Relaxed point defects in PbBiCuO2S (P4/nmm)

Each is one defect in a periodic cell, named by the atoms that it adds and removes. Nearby atoms may have rearranged, and its site needn't be the most stable one. Unless it was free, the lattice is the bulk crystal's, which may come from another functional.

Pb in place of one O atom (Bi16Cu16O31Pb17S16, charge +4), loosely relaxed in r2SCAN+rVV10:
96
Lattice="7.7775 7.7775 0 -7.7775 7.7775 0 0 0 13.6116" pbc="T T T"
Pb -4.874 6.269 0.802
Pb 2.918 6.794 1.213
Pb 2.908 10.561 1.167
Pb -0.896 2.919 1.324
Pb -1.07 6.906 1.341
Pb -1.049 10.686 1.344
Pb -0.871 14.673 1.335
Pb 2.922 2.967 1.476
O -6.523 6.735 2.327
O -3.199 6.714 2.31
O 4.883 10.67 2.447
O 2.912 12.456 2.365
O -0.993 4.928 2.506
O 2.922 4.925 2.526
O 0.981 6.855 2.473
O 4.856 6.855 2.469
O 2.917 8.737 2.47
O 0.948 10.663 2.461
O -0.943 12.705 2.51
O -0.977 1 2.656
O 0.972 2.961 2.698
O -0.974 8.772 2.685
O -2.912 10.738 2.721
Pb -4.84 8.055 3.285
Bi -2.959 4.799 3.649
Bi 1.01 12.578 3.662
Bi 0.966 5.014 3.781
Bi 4.866 5.02 3.786
Bi 1.078 8.736 3.765
Bi 4.752 8.742 3.756
Bi 0.39 1.375 4.356
Bi -2.327 9.183 4.408
S 2.924 6.844 5.309
S 2.918 10.705 5.299
S 2.925 2.995 5.41
S -0.939 6.862 5.382
S 6.78 6.885 5.378
S -1.11 3.14 5.503
S -4.857 6.728 5.52
S -0.814 10.954 5.498
Cu 2.912 4.923 6.773
Cu -2.902 6.765 6.828
Cu 1.033 6.81 6.766
Cu 4.824 6.833 6.77
Cu 2.92 8.699 6.765
Cu -4.88 8.781 6.805
Cu 1.068 10.59 6.843
Cu 4.758 10.601 6.844
Cu 0.946 14.564 6.825
Cu 1.008 3.015 6.857
Cu -3.002 10.813 6.913
Cu 2.921 12.46 6.861
Cu -0.914 5.014 6.951
Cu -0.883 8.579 7.005
Cu 6.708 8.658 6.973
Cu -1.018 12.817 6.958
S 0.947 1.016 8.115
S -2.907 4.839 8.132
S -2.892 8.796 8.099
S 0.979 12.623 8.127
S 1.026 4.932 8.209
S 4.822 4.954 8.208
S 1.048 8.736 8.218
S 4.794 8.743 8.226
Bi -0.934 2.872 9.777
Bi 2.913 2.92 9.796
Bi -4.865 6.73 9.797
Bi -0.958 6.784 9.809
Bi 2.919 6.803 9.828
Bi 6.797 6.795 9.81
Bi -1.012 10.649 9.763
Bi 2.917 10.63 9.812
O -0.934 0.965 11.042
O -2.882 2.883 11.001
O 0.994 2.907 11.04
O -0.942 4.834 11.009
O -2.924 6.753 11.023
O -4.859 8.716 10.969
O -1.01 8.74 11.026
O -2.935 10.686 11.028
O 0.933 10.658 10.991
O -1.002 12.612 10.998
O 0.978 14.535 11.031
O 2.919 4.861 11.067
O 0.953 6.803 11.064
O 4.881 6.807 11.069
O 2.915 8.756 11.106
O 2.913 12.592 11.053
Pb -2.859 4.789 12.211
Pb -6.765 8.725 12.244
Pb -2.952 8.724 12.234
Pb 0.906 12.561 12.208
Pb 0.976 4.845 12.272
Pb 0.93 8.745 12.269
Pb 4.897 8.744 12.278
Pb -2.915 12.621 12.267

Pb in place of one O atom (Bi16Cu16O31Pb17S16, charge -2), loosely relaxed in r2SCAN+rVV10:
96
Lattice="7.7775 7.7775 0 -7.7775 7.7775 0 0 0 13.6116" pbc="T T T"
Pb 2.89 3.755 1.142
Pb -4.888 5.965 1.146
Pb -4.756 8.744 1.271
Pb -0.853 2.944 1.374
Pb -1.105 6.799 1.395
Pb -1.104 10.695 1.399
Pb -0.854 14.553 1.373
Pb 2.915 6.978 1.477
Pb 2.912 10.517 1.479
O -0.814 0.972 2.567
O -2.801 2.832 2.577
O 1.099 3.18 2.56
O -0.967 4.864 2.621
O -3.053 6.525 2.575
O 0.866 6.89 2.592
O 4.979 6.889 2.578
O -1.112 8.745 2.632
O 0.863 10.603 2.593
O -3.049 10.96 2.588
O -0.969 12.632 2.618
O 1.094 14.321 2.57
O 2.921 5.221 2.909
O 2.924 8.748 2.855
O 2.914 12.272 2.911
Bi -6.615 8.741 3.67
Bi -3.086 8.758 3.732
Bi -2.878 4.772 3.927
Bi 0.928 4.946 3.928
Bi 4.902 4.948 3.931
Bi 0.84 8.746 3.927
Bi 5.021 8.75 3.906
Bi 0.925 12.546 3.932
S -4.867 6.813 5.374
S -4.862 10.683 5.377
S -0.929 2.891 5.472
S -1.01 6.803 5.475
S 2.92 6.878 5.537
S 2.921 10.615 5.537
S -1.015 10.691 5.48
S -0.93 14.604 5.475
Cu -2.865 2.908 6.846
Cu 1.04 2.9 6.785
Cu -0.998 4.844 6.847
Cu 2.904 4.893 6.78
Cu -6.738 6.817 6.788
Cu -2.988 6.817 6.779
Cu 0.925 6.812 6.844
Cu 4.912 6.814 6.846
Cu -4.887 8.747 6.785
Cu -1.031 8.747 6.848
Cu -2.991 10.683 6.802
Cu 0.927 10.682 6.842
Cu 2.904 12.602 6.774
Cu -0.908 0.972 6.856
Cu 2.955 8.745 6.935
Cu -1.003 12.647 6.851
S 0.987 4.831 8.198
S 4.826 4.839 8.209
S -2.951 4.887 8.203
S -6.762 8.749 8.246
S -2.962 8.745 8.222
S 0.949 8.748 8.237
S 0.987 12.664 8.198
S 4.916 8.75 8.26
Bi -0.95 2.906 9.726
Bi -0.986 6.816 9.703
Bi -0.985 10.682 9.703
Bi -0.95 14.593 9.726
Bi -4.868 6.817 9.812
Bi 2.926 6.795 9.758
Bi -4.868 10.68 9.813
Bi 2.926 10.703 9.757
O -0.97 4.867 10.947
O -0.937 8.748 10.927
O 6.775 8.75 10.948
O -0.97 12.63 10.944
O -2.905 2.913 10.995
O 0.966 2.937 11.044
O -2.913 6.79 11.007
O 0.969 6.815 10.971
O 4.873 6.808 10.995
O 2.924 8.749 11.028
O -2.912 10.707 11.008
O 0.97 10.681 10.97
O 0.966 14.562 11.043
O 2.915 4.88 11.07
O -4.876 8.749 11.081
O 2.915 12.618 11.068
Pb -2.868 4.84 12.215
Pb 0.922 4.908 12.219
Pb -2.86 8.748 12.245
Pb 0.948 8.748 12.208
Pb 4.881 8.749 12.224
Pb 0.922 12.59 12.217
Pb -2.867 12.659 12.213
Pb 0.912 0.971 12.285

Pb in place of one O atom (Bi16Cu16O31Pb17S16, charge +1, atomic moments summing to 0.6 μB), loosely relaxed in r2SCAN+rVV10:
96
Lattice="7.7775 7.7775 0 -7.7775 7.7775 0 0 0 13.6116" pbc="T T T"
Pb 2.852 2.909 1.101
Pb -4.927 6.808 1.099
Pb -0.998 2.95 1.189
Pb 2.875 6.726 1.185
Pb 2.873 10.769 1.18
Pb -0.999 14.545 1.188
Pb -0.993 6.936 1.347
Pb -0.991 10.559 1.348
O 2.957 8.748 2.311
O 0.942 2.82 2.436
O 2.855 4.803 2.41
O -0.965 4.879 2.412
O -3.004 6.77 2.379
O 4.82 6.767 2.405
O -6.836 6.897 2.435
O 6.678 8.748 2.406
O -3.002 10.724 2.382
O 4.819 10.729 2.403
O -0.964 12.617 2.414
O 2.855 12.692 2.409
O 1.02 6.796 2.531
O 1.022 10.7 2.533
O -0.862 8.748 2.768
Pb -4.06 8.745 3.516
Bi 4.812 4.827 3.642
Bi -2.966 4.891 3.642
Bi 0.958 4.796 3.695
Bi 1.234 8.746 3.729
Bi 4.8 8.748 3.653
Bi 0.959 12.699 3.696
Bi 0.562 0.97 3.867
Bi -1.598 8.752 5.027
S -0.999 2.818 5.334
S 2.93 6.782 5.341
S 6.778 6.901 5.336
S 2.937 10.719 5.339
S 2.882 3.029 5.445
S -4.889 6.694 5.448
S -0.942 6.212 5.473
S -0.938 11.287 5.476
Cu -5.08 8.749 6.6
Cu 3.03 8.749 6.639
Cu 0.924 2.893 6.767
Cu -2.93 6.625 6.834
Cu 0.936 6.791 6.77
Cu 4.835 6.868 6.76
Cu 4.835 10.631 6.76
Cu 0.956 10.726 6.769
Cu -2.939 10.878 6.818
Cu 0.924 14.606 6.766
Cu 2.868 4.965 6.853
Cu 6.751 8.749 6.87
Cu 2.881 12.544 6.854
Cu -0.996 4.54 7.055
Cu -0.997 12.956 7.059
Cu -0.889 8.711 7.66
S -3.039 8.757 7.982
S 1.205 8.759 8.105
S 0.963 0.972 8.217
S 0.99 4.824 8.245
S 4.811 4.963 8.249
S 4.845 8.749 8.241
S 0.995 12.679 8.243
S -2.961 4.757 8.254
Bi -1.008 2.881 9.842
Bi 2.853 2.925 9.806
Bi -0.982 6.726 9.84
Bi -4.925 6.793 9.807
Bi 2.926 6.806 9.83
Bi 6.769 6.836 9.839
Bi 2.926 10.69 9.831
Bi -0.981 10.76 9.833
O -2.931 6.797 11.035
O -4.869 8.748 11.048
O -0.987 8.746 11.007
O -2.929 10.694 11.029
O 0.946 10.697 11.05
O 0.97 2.912 11.068
O -0.995 4.824 11.087
O 2.895 4.854 11.066
O 0.947 6.796 11.052
O 4.828 6.807 11.097
O 2.892 8.747 11.085
O 6.777 8.749 11.119
O 4.827 10.688 11.101
O 2.894 12.641 11.067
O -0.994 12.666 11.074
O 0.969 14.584 11.068
Pb 4.831 4.832 12.295
Pb -2.952 4.883 12.304
Pb 0.96 4.859 12.303
Pb -6.805 8.747 12.294
Pb -2.916 8.748 12.256
Pb 0.925 8.748 12.278
Pb 4.818 8.746 12.327
Pb 0.955 12.634 12.297

Pb in place of one O atom (Bi16Cu16O31Pb17S16, charge +3, atomic moments summing to 0.6 μB), loosely relaxed in r2SCAN+rVV10:
96
Lattice="7.7775 7.7775 0 -7.7775 7.7775 0 0 0 13.6116" pbc="T T T"
Pb -4.864 6.336 0.762
Pb 2.921 6.817 1.219
Pb 2.913 10.624 1.186
Pb -0.891 2.909 1.333
Pb -1.054 6.896 1.342
Pb -1.051 10.678 1.344
Pb -0.884 14.668 1.34
Pb 2.921 3 1.359
O -6.582 6.7 2.342
O -3.133 6.686 2.337
O 2.918 12.491 2.426
O -2.891 2.9 2.455
O -0.965 4.911 2.502
O 2.922 4.932 2.511
O 0.991 6.858 2.482
O 4.85 6.86 2.48
O 2.919 8.758 2.47
O 0.948 10.674 2.464
O -0.97 12.688 2.503
O -0.972 0.999 2.672
O 1.011 2.936 2.664
O -0.973 8.771 2.691
O -2.95 10.712 2.681
Pb -4.844 8.117 3.141
Bi -2.961 4.832 3.663
Bi 1.016 12.613 3.667
Bi 0.985 4.982 3.762
Bi 4.85 4.986 3.765
Bi 1.082 8.75 3.764
Bi 4.753 8.756 3.757
Bi 0.414 1.332 4.376
Bi -2.349 9.13 4.413
S 2.921 6.839 5.313
S 2.916 10.674 5.334
S 2.915 2.993 5.417
S -0.943 6.859 5.387
S 6.782 6.865 5.384
S -1.084 3.125 5.515
S -4.857 6.712 5.459
S -0.843 10.93 5.503
Cu 2.908 4.915 6.778
Cu -2.936 6.759 6.814
Cu 1.036 6.809 6.762
Cu 4.817 6.823 6.76
Cu -4.883 8.742 6.77
Cu 2.923 8.701 6.766
Cu 1.052 10.581 6.848
Cu 4.767 10.597 6.844
Cu 2.906 12.496 6.849
Cu 0.98 14.535 6.803
Cu 1.004 3.01 6.862
Cu -2.989 10.808 6.887
Cu -0.941 5.027 6.953
Cu -0.889 8.567 7.023
Cu 6.725 8.632 6.97
Cu -1.012 12.801 6.958
S 0.962 0.998 8.119
S -2.92 4.837 8.149
S -2.911 8.792 8.102
S 1.013 4.933 8.211
S 4.82 4.949 8.209
S 1.046 8.726 8.23
S 4.808 8.732 8.23
S 0.974 12.613 8.15
Bi -0.937 2.881 9.771
Bi 2.916 2.919 9.806
Bi -4.863 6.738 9.819
Bi -0.965 6.793 9.813
Bi 2.92 6.807 9.828
Bi 6.802 6.801 9.808
Bi 2.918 10.642 9.812
Bi -1.006 10.658 9.766
O -0.938 0.972 11.037
O -2.882 2.884 10.999
O 0.993 2.918 11.038
O -0.941 4.84 10.997
O -2.926 6.762 11.047
O -4.859 8.726 10.997
O -1.006 8.746 11.032
O -2.936 10.692 11.034
O 0.936 10.66 10.995
O -1.005 12.616 10.988
O 0.979 14.541 11.05
O 2.919 4.869 11.075
O 0.953 6.812 11.066
O 4.883 6.814 11.069
O 2.917 8.76 11.106
O 2.915 12.59 11.065
Pb -2.855 4.786 12.23
Pb 0.904 12.563 12.227
Pb 0.967 4.854 12.273
Pb -6.777 8.739 12.26
Pb -2.943 8.737 12.26
Pb 0.933 8.752 12.278
Pb 4.898 8.752 12.279
Pb -2.906 12.629 12.27

Pb in place of one O atom (Bi16Cu16O31Pb17S16, charge -1, atomic moments summing to 0.7 μB), relaxed in r2SCAN+rVV10:
96
Lattice="7.7775 7.7775 0 -7.7775 7.7775 0 0 0 13.6116" pbc="T T T"
Pb 2.904 3.765 1.125
Pb -4.876 5.948 1.123
Pb -4.826 8.75 1.304
Pb -0.862 2.924 1.376
Pb -1.085 6.802 1.386
Pb -1.084 10.694 1.387
Pb -0.863 14.573 1.377
Pb 2.915 6.98 1.473
Pb 2.913 10.516 1.472
O 1.106 3.144 2.548
O -3.055 6.568 2.549
O -0.802 0.972 2.605
O -2.809 2.833 2.584
O -0.969 4.86 2.603
O 0.866 6.886 2.595
O 4.97 6.888 2.585
O -1.136 8.747 2.631
O 0.864 10.608 2.596
O -3.048 10.922 2.564
O -0.969 12.637 2.602
O 1.103 14.355 2.556
O 2.918 8.749 2.849
O 2.92 5.205 2.891
O 2.914 12.289 2.892
Bi -6.647 8.74 3.78
Bi -3.075 8.76 3.8
Bi -2.877 4.786 3.908
Bi 0.929 4.932 3.911
Bi 4.903 4.937 3.913
Bi 0.844 8.746 3.924
Bi 4.996 8.75 3.912
Bi 0.927 12.56 3.914
S -4.863 6.824 5.397
S -4.86 10.67 5.398
S -0.918 2.898 5.455
S -1.029 6.805 5.461
S 2.92 6.863 5.52
S 2.921 10.633 5.52
S -1.031 10.689 5.462
S -0.917 14.597 5.458
Cu -2.864 2.906 6.836
Cu 1.033 2.906 6.825
Cu -0.984 4.843 6.843
Cu 2.91 4.89 6.789
Cu -6.743 6.81 6.832
Cu -2.98 6.81 6.83
Cu 0.924 6.811 6.832
Cu 4.913 6.815 6.836
Cu -4.874 8.745 6.836
Cu -1.026 8.747 6.849
Cu -2.982 10.689 6.837
Cu 0.926 10.684 6.831
Cu -0.985 12.647 6.844
Cu 2.91 12.606 6.788
Cu -0.917 0.972 6.852
Cu 2.945 8.748 6.891
S 0.987 4.846 8.193
S -2.938 4.87 8.2
S 4.839 4.852 8.201
S -6.777 8.749 8.243
S -2.947 8.748 8.234
S 0.944 8.748 8.222
S 4.91 8.749 8.242
S 0.986 12.648 8.194
Bi -0.953 2.905 9.726
Bi -0.984 6.816 9.713
Bi -0.984 10.68 9.713
Bi -0.953 14.593 9.726
Bi -4.86 6.804 9.811
Bi 2.924 6.8 9.756
Bi -4.86 10.692 9.811
Bi 2.923 10.696 9.756
O -0.97 4.865 10.942
O -0.97 12.632 10.94
O -2.905 2.905 10.987
O 0.969 2.934 11.032
O -2.915 6.792 11.018
O 0.967 6.819 10.972
O 4.873 6.816 10.986
O -0.954 8.748 10.956
O 2.921 8.749 11.025
O 6.79 8.749 10.97
O -2.914 10.704 11.019
O 0.966 10.677 10.972
O 0.969 14.564 11.033
O 2.918 4.883 11.063
O -4.865 8.748 11.065
O 2.917 12.614 11.062
Pb -2.867 4.828 12.212
Pb 0.924 4.905 12.212
Pb -2.874 8.748 12.246
Pb 0.953 8.749 12.216
Pb 4.878 8.749 12.225
Pb 0.923 12.592 12.212
Pb -2.865 12.67 12.21
Pb 0.932 0.972 12.257

Pb in place of one O atom (Bi16Cu16O31Pb17S16, charge -3, atomic moments summing to 0.5 μB), loosely relaxed in r2SCAN+rVV10:
96
Lattice="7.7775 7.7775 0 -7.7775 7.7775 0 0 0 13.6116" pbc="T T T"
Pb 2.575 3.616 0.862
Pb -4.964 6.051 1.06
Pb -0.862 2.957 1.311
Pb -0.887 14.568 1.303
Pb -1.092 6.806 1.402
Pb 2.951 6.897 1.395
Pb 2.863 10.55 1.414
Pb -4.315 8.805 1.491
Pb -1.166 10.604 1.461
O -3.082 6.354 2.387
O -0.802 0.975 2.493
O -2.822 2.859 2.518
O 4.958 6.918 2.535
O -1.008 12.664 2.543
O 1.06 14.361 2.519
O 1.041 3.068 2.591
O -0.898 4.869 2.608
O 0.984 6.84 2.581
O 0.832 10.582 2.586
O 3.005 5.019 2.696
O -1.037 8.624 2.756
O 2.939 8.755 2.755
O 2.849 12.283 2.834
O -2.777 10.786 2.977
Bi -6.579 8.738 3.645
Bi -2.909 4.756 3.831
Bi 5.047 8.767 3.837
Bi 0.997 4.9 3.861
Bi 4.906 4.965 3.898
Bi 0.943 8.699 3.909
Bi 0.9 12.56 3.87
Bi -2.866 8.878 4.083
S -4.898 6.785 5.398
S -4.868 10.675 5.446
S -0.925 2.886 5.462
S -0.964 6.738 5.495
S 2.948 6.829 5.487
S 2.962 10.627 5.488
S -0.929 14.615 5.467
S -0.927 10.711 5.573
Cu -0.91 0.976 6.847
Cu -2.854 2.909 6.837
Cu 1.011 2.897 6.835
Cu 2.91 4.908 6.848
Cu -6.757 6.807 6.83
Cu -2.987 6.796 6.767
Cu 0.996 6.838 6.842
Cu 4.911 6.828 6.839
Cu -4.921 8.733 6.849
Cu -2.952 10.739 6.823
Cu 1.037 10.693 6.85
Cu 2.897 12.598 6.771
Cu -0.988 4.806 6.859
Cu -0.978 8.692 6.855
Cu 2.983 8.748 6.851
Cu -0.979 12.706 6.861
S 0.98 4.84 8.206
S -2.973 4.872 8.198
S 4.834 4.876 8.229
S -2.963 8.753 8.189
S 1.002 8.753 8.22
S 0.986 12.661 8.233
S -6.795 8.742 8.281
S 4.903 8.745 8.257
Bi -1.05 6.846 9.642
Bi -1.023 10.733 9.691
Bi -0.975 2.9 9.766
Bi -4.939 6.819 9.832
Bi 2.917 6.836 9.773
Bi 6.813 6.841 9.803
Bi 2.921 10.7 9.774
Bi 2.83 2.976 9.853
O -1.053 4.895 10.867
O 0.921 6.888 10.863
O -0.982 8.78 10.878
O 0.947 10.668 10.943
O -2.96 6.807 10.983
O 4.865 6.832 11.037
O 6.794 8.758 11.046
O 4.862 10.682 11.027
O -2.955 10.771 10.988
O -0.998 12.629 10.969
O 0.909 2.989 11.097
O 2.856 4.929 11.117
O -4.929 8.79 11.076
O 2.919 8.757 11.067
O 2.889 12.607 11.084
O 0.952 14.555 11.119
Pb -2.894 4.862 12.219
Pb 0.801 5.036 12.228
Pb 0.899 8.749 12.184
Pb -2.885 8.781 12.189
Pb 4.865 4.902 12.275
Pb 4.866 8.759 12.29
Pb 0.883 12.542 12.253
Pb 0.953 1.013 12.391

Pb in place of one S atom (Bi16Cu16O32Pb17S15, charge -2), loosely relaxed in r2SCAN+rVV10:
96
Lattice="7.7775 7.7775 0 -7.7775 7.7775 0 0 0 13.6116" pbc="T T T"
Pb -0.962 2.911 1.322
Pb 2.909 2.91 1.322
Pb -4.866 6.812 1.322
Pb -0.971 6.803 1.291
Pb 2.92 6.808 1.287
Pb -0.971 10.698 1.289
Pb 2.921 10.693 1.29
Pb -0.962 14.59 1.316
O -0.963 4.869 2.52
O 2.907 4.872 2.52
O -2.909 6.815 2.515
O 0.972 6.818 2.522
O 4.855 6.815 2.506
O 2.906 8.75 2.529
O -0.96 8.75 2.529
O -2.909 10.685 2.513
O 0.971 10.684 2.521
O 4.854 10.686 2.508
O -0.963 12.632 2.517
O 2.908 12.63 2.523
O -0.965 0.971 2.559
O 0.974 2.914 2.557
O -6.804 6.807 2.555
O -4.865 8.749 2.562
Bi -2.92 4.862 3.806
Bi 0.973 4.887 3.786
Bi 4.857 4.861 3.804
Bi -6.799 8.748 3.828
Bi -2.885 8.751 3.786
Bi 0.973 8.751 3.8
Bi 4.84 8.752 3.786
Bi 0.973 12.611 3.786
S -1.046 2.97 5.314
S 2.97 2.981 5.318
S 6.719 6.743 5.312
S -4.82 6.75 5.329
S -0.976 6.811 5.372
S 2.898 6.814 5.38
S -0.975 10.682 5.369
S 2.902 10.686 5.381
Cu 0.971 3.01 6.567
Cu 6.712 8.741 6.596
Cu -4.698 8.762 6.579
Cu 0.943 14.442 6.57
Cu -0.976 4.854 6.818
Cu 2.898 4.872 6.835
Cu -2.898 6.805 6.8
Cu 0.959 6.83 6.82
Cu 4.841 6.813 6.806
Cu -0.951 8.747 6.847
Cu 2.885 8.75 6.85
Cu -2.893 10.696 6.801
Cu 0.961 10.662 6.815
Cu 4.854 10.68 6.802
Cu -0.993 12.625 6.819
Cu 2.905 12.626 6.833
S -2.922 4.86 8.169
S 0.957 4.882 8.175
S 4.849 4.859 8.174
Pb -6.781 8.743 8.25
S -2.89 8.75 8.196
S 0.969 8.748 8.22
S 4.852 8.748 8.188
S 0.954 12.603 8.174
Bi -0.908 2.863 9.77
Bi -4.9 6.855 9.784
Bi -4.903 10.644 9.783
Bi -0.912 14.634 9.773
Bi -0.982 6.79 9.865
Bi 2.94 6.794 9.864
Bi -0.983 10.711 9.863
Bi 2.943 10.709 9.864
O 0.977 2.937 11.142
O -0.947 4.9 11.137
O 2.9 4.911 11.143
O -2.869 6.819 11.137
O 0.974 6.827 11.079
O 4.824 6.821 11.127
O -4.834 8.749 11.148
O 6.794 8.749 11.137
O -0.959 8.751 11.089
O 2.912 8.751 11.09
O -2.874 10.682 11.134
O 0.974 10.675 11.077
O 4.828 10.678 11.125
O -0.951 12.598 11.14
O 2.902 12.587 11.146
O 0.976 14.562 11.139
Pb -2.911 4.857 12.306
Pb 0.973 4.873 12.337
Pb 4.864 4.865 12.31
Pb -6.802 8.749 12.33
Pb -2.901 8.752 12.333
Pb 0.976 8.752 12.302
Pb 4.862 8.75 12.333
Pb 0.972 12.628 12.335

Pb in place of one S atom (Bi16Cu16O32Pb17S15, charge -1, atomic moments summing to 0.8 μB), loosely relaxed in r2SCAN+rVV10:
96
Lattice="7.7775 7.7775 0 -7.7775 7.7775 0 0 0 13.6116" pbc="T T T"
Pb -0.963 2.909 1.317
Pb -4.869 6.814 1.313
Pb -0.973 6.801 1.298
Pb 2.916 6.806 1.301
Pb -4.872 10.681 1.321
Pb -0.97 10.696 1.299
Pb 2.917 10.695 1.296
Pb -0.957 14.591 1.324
O -0.963 4.864 2.519
O 2.904 4.864 2.521
O -2.913 6.814 2.508
O 0.969 6.814 2.522
O 4.856 6.813 2.5
O -0.96 8.748 2.528
O 2.903 8.751 2.528
O -2.913 10.684 2.508
O 0.971 10.684 2.522
O 4.854 10.686 2.501
O -0.961 12.634 2.518
O 2.905 12.634 2.522
O -0.964 0.973 2.558
O 0.971 2.911 2.557
O -6.801 6.81 2.558
O -4.868 8.747 2.565
Bi 0.973 0.972 3.823
Bi -2.918 4.859 3.799
Bi 0.971 4.892 3.782
Bi 4.857 4.86 3.798
Bi -2.89 8.749 3.781
Bi 0.971 8.749 3.794
Bi 4.84 8.75 3.778
Bi 0.971 12.605 3.78
S -1.071 2.965 5.33
S -4.791 6.754 5.345
S 6.707 6.761 5.335
S -4.793 10.753 5.34
S -0.97 6.808 5.38
S 2.9 6.808 5.386
S -0.968 10.691 5.38
S 2.9 10.691 5.387
Cu 0.959 3.065 6.528
Cu 0.96 14.412 6.511
Cu -4.688 8.757 6.589
Cu 6.705 8.751 6.612
Cu -1 4.881 6.815
Cu 2.929 4.893 6.835
Cu -2.886 6.801 6.812
Cu 0.967 6.797 6.839
Cu 4.839 6.814 6.82
Cu -0.959 8.748 6.833
Cu 2.903 8.748 6.831
Cu -2.887 10.696 6.811
Cu 0.968 10.699 6.84
Cu 4.841 10.682 6.819
Cu -1.002 12.614 6.815
Cu 2.935 12.604 6.834
S 0.962 4.818 8.158
S -2.917 4.858 8.206
S 4.858 4.86 8.205
Pb -6.785 8.739 8.221
S -2.869 8.75 8.216
S 0.973 8.749 8.193
S 4.832 8.748 8.213
S 0.963 12.683 8.156
Bi -0.947 2.859 9.809
Bi -0.981 6.79 9.848
Bi -4.876 6.86 9.818
Bi 6.836 6.863 9.81
Bi -4.873 10.639 9.817
Bi -0.98 10.709 9.849
Bi 2.932 6.795 9.853
Bi 2.932 10.705 9.852
O 0.975 2.911 11.132
O -0.963 4.86 11.115
O 2.907 4.872 11.118
O -6.802 6.804 11.14
O -2.871 6.814 11.123
O 0.97 6.801 11.075
O 4.824 6.818 11.116
O -0.959 8.75 11.063
O 2.906 8.751 11.073
O -2.875 10.681 11.119
O 0.971 10.698 11.072
O 4.828 10.682 11.112
O -0.96 12.633 11.121
O 2.91 12.622 11.124
O -4.817 8.748 11.177
O 6.779 8.749 11.167
Pb -2.915 4.859 12.314
Pb 0.968 4.852 12.32
Pb 4.862 4.861 12.306
Pb -6.8 8.749 12.348
Pb -2.881 8.747 12.337
Pb 0.971 8.751 12.276
Pb 4.841 8.75 12.334
Pb 0.972 12.641 12.328

Pb in place of one Cu atom (Bi16Cu15O32Pb17S16, charge +1), relaxed in r2SCAN+rVV10:
96
Lattice="7.7775 7.7775 0 -7.7775 7.7775 0 0 0 13.6116" pbc="T T T"
Pb -0.962 2.92 1.301
Pb -4.863 6.815 1.33
Pb -0.983 6.802 1.299
Pb 2.916 6.814 1.279
Pb -4.863 10.681 1.326
Pb -0.984 10.697 1.297
Pb 2.915 10.683 1.281
Pb -0.963 14.577 1.3
O -0.944 0.971 2.539
O 0.973 2.91 2.549
O -0.972 4.861 2.493
O 2.915 4.885 2.497
O -6.806 6.809 2.549
O -2.92 6.81 2.545
O 0.967 6.835 2.497
O 4.864 6.832 2.5
O -1.003 8.749 2.538
O 2.917 8.749 2.533
O -2.921 10.687 2.546
O 0.966 10.662 2.497
O 4.865 10.664 2.499
O -0.974 12.636 2.495
O 2.915 12.612 2.497
O -4.864 8.749 2.578
Bi 0.916 0.97 3.755
Bi -2.922 4.819 3.772
Bi 0.975 4.9 3.774
Bi 4.855 4.901 3.772
Bi -2.865 8.747 3.752
Bi 1.001 8.748 3.787
Bi 4.826 8.749 3.789
Bi 0.976 12.597 3.773
S 2.906 3.297 5.344
S -4.87 6.418 5.346
S -0.991 2.922 5.372
S -0.963 6.796 5.377
S 6.782 6.794 5.372
S 2.912 6.866 5.361
S 2.913 10.63 5.361
S -0.961 10.693 5.375
Pb -4.847 8.744 6.741
Cu -0.901 8.747 6.745
Cu 6.728 8.743 6.734
Cu 0.886 3.076 6.762
Cu -0.967 4.848 6.814
Cu -2.805 6.634 6.789
Cu 0.972 6.839 6.783
Cu 4.859 6.837 6.787
Cu 2.914 8.748 6.818
Cu 0.973 10.657 6.782
Cu 4.864 10.657 6.785
Cu -2.818 10.868 6.76
Cu -0.973 12.633 6.812
Cu 0.873 14.407 6.76
Cu 2.915 5.042 6.926
Cu 2.918 12.454 6.929
S -2.897 4.813 8.242
S 0.956 4.901 8.238
S 4.878 4.899 8.238
S 1.005 8.748 8.241
S 4.832 8.749 8.238
S 0.955 12.594 8.238
S 0.698 0.977 8.272
S -2.632 8.743 8.301
Bi -0.996 2.917 9.832
Bi -0.942 6.806 9.834
Bi 2.916 6.84 9.824
Bi 6.78 6.806 9.83
Bi -0.943 10.692 9.83
Bi 2.917 10.66 9.826
Bi 2.918 2.968 9.861
Bi -4.859 6.753 9.864
O -4.859 8.75 11.049
O 0.98 2.92 11.066
O 2.917 4.844 11.08
O -4.862 4.877 11.081
O -0.97 4.859 11.118
O -6.799 6.803 11.065
O -2.924 6.8 11.068
O 0.992 6.804 11.103
O 4.843 6.805 11.098
O -0.956 8.75 11.11
O 2.917 8.75 11.091
O 6.793 8.75 11.108
O -2.924 10.699 11.066
O 0.99 10.696 11.101
O 4.843 10.694 11.099
O -0.973 12.641 11.113
Pb -2.913 4.863 12.31
Pb 0.969 4.857 12.313
Pb 4.862 8.75 12.323
Pb -6.796 8.75 12.286
Pb -2.925 8.751 12.288
Pb 0.971 8.751 12.327
Pb -2.914 12.636 12.313
Pb 0.967 12.643 12.31
